Relaxed crystal structures

ErSF (P4/nmm), relaxed in PBE:
{"group": "P4/nmm", "origin": 2, "cell": {"a": 3.744, "c": 6.821}, "sites": [["Er", "2c", 0.25, 0.25, 0.2279], ["S", "2c", 0.25, 0.25, 0.643], ["F", "2a", 0.75, 0.25, 0]]}

ErFeSi (P4/nmm), relaxed in PBE:
{"group": "P4/nmm", "origin": 2, "cell": {"a": 4.023, "c": 6.398}, "sites": [["Er", "2c", 0.25, 0.25, 0.3153], ["Si", "2c", 0.25, 0.25, 0.8174], ["Fe", "2a", 0.75, 0.25, 0]]}

ErFe2Si2 (I4/mmm), relaxed in PBE:
{"group": "I4/mmm", "cell": {"a": 3.919, "c": 9.585}, "sites": [["Er", "2a", 0, 0, 0], ["Fe", "4d", 0, 0.5, 0.25], ["Si", "4e", 0, 0, 0.369]]}

ErFe2Si2 (I4/mmm), no spin, relaxed in PBE:
{"group": "I4/mmm", "cell": {"a": 3.937, "c": 9.494}, "sites": [["Er", "2a", 0, 0, 0], ["Fe", "4d", 0, 0.5, 0.25], ["Si", "4e", 0, 0, 0.3671]]}

ErFe2B2 (I4/mmm), no spin, relaxed in PBE:
{"group": "I4/mmm", "cell": {"a": 3.587, "c": 9.267}, "sites": [["Er", "2a", 0, 0, 0], ["Fe", "4d", 0, 0.5, 0.25], ["B", "4e", 0, 0, 0.3445]]}

Er3Mo2B10 (P2/m), relaxed in PBE:
{"group": "P2/m", "cell": {"a": 5.887, "b": 3.647, "c": 7.697, "beta": 101.82}, "sites": [["Er", "1g", 0.5, 0, 0.5], ["Er", "2m", 0.0638, 0, 0.7526], ["Mo", "2m", 0.4015, 0, 0.1253], ["B", "2n", 0.1435, 0.5, 0.0518], ["B", "2n", 0.3627, 0.5, 0.927], ["B", "2n", 0.6102, 0.5, 0.2972], ["B", "2n", 0.2827, 0.5, 0.2885], ["B", "2n", 0.1574, 0.5, 0.4966]]}

ErMoB3 (P21/m), no spin, relaxed in PBE:
{"group": "P2_1/m", "cell": {"a": 5.413, "b": 3.154, "c": 6.804, "beta": 101.7}, "sites": [["Er", "2e", 0.8233, 0.75, 0.2899], ["Mo", "2e", 0.3102, 0.25, 0.2203], ["B", "2e", 0.9163, 0.25, 0.0066], ["B", "2e", 0.5874, 0.25, 0.0044], ["B", "2e", 0.581, 0.25, 0.5242]]}

ErVB3 (P21/m), relaxed in PBE:
{"group": "P2_1/m", "cell": {"a": 5.34, "b": 3.086, "c": 6.727, "beta": 102}, "sites": [["Er", "2e", 0.823, 0.75, 0.2906], ["V", "2e", 0.3095, 0.25, 0.2186], ["B", "2e", 0.9185, 0.25, 0.005], ["B", "2e", 0.5848, 0.25, 0.0048], ["B", "2e", 0.5752, 0.25, 0.5288]]}

Er3Nb2B10 (P6/mmm), relaxed in PBE:
{"group": "P6/mmm", "cell": {"a": 3.167, "c": 18.2}, "sites": [["Er", "1a", 0, 0, 0], ["Nb", "2e", 0, 0, 0.1971], ["Er", "2e", 0, 0, 0.3938], ["B", "4h", "1/3", "2/3", 0.106], ["B", "4h", "1/3", "2/3", 0.2885], ["B", "2d", "1/3", "2/3", 0.5]]}

Er3Nb2B10 (P6/mmm), no spin, relaxed in PBE:
{"group": "P6/mmm", "cell": {"a": 3.187, "c": 18.069}, "sites": [["Er", "1a", 0, 0, 0], ["Er", "2e", 0, 0, 0.2134], ["Nb", "2e", 0, 0, 0.4117], ["B", "4h", "1/3", "2/3", 0.1062], ["B", "4h", "1/3", "2/3", 0.3182], ["B", "2d", "1/3", "2/3", 0.5]]}

Er3V2B10 (P6/mmm), relaxed in PBE:
{"group": "P6/mmm", "cell": {"a": 3.118, "c": 17.718}, "sites": [["Er", "1a", 0, 0, 0], ["V", "2e", 0, 0, 0.1952], ["Er", "2e", 0, 0, 0.3899], ["B", "4h", "1/3", "2/3", 0.1103], ["B", "4h", "1/3", "2/3", 0.2803], ["B", "2d", "1/3", "2/3", 0.5]]}

Er3Mo2B10 (P6/mmm), relaxed in PBE:
{"group": "P6/mmm", "cell": {"a": 3.151, "c": 17.9}, "sites": [["Er", "1a", 0, 0, 0], ["Mo", "2e", 0, 0, 0.196], ["Er", "2e", 0, 0, 0.3917], ["B", "4h", "1/3", "2/3", 0.1069], ["B", "4h", "1/3", "2/3", 0.2863], ["B", "2d", "1/3", "2/3", 0.5]]}
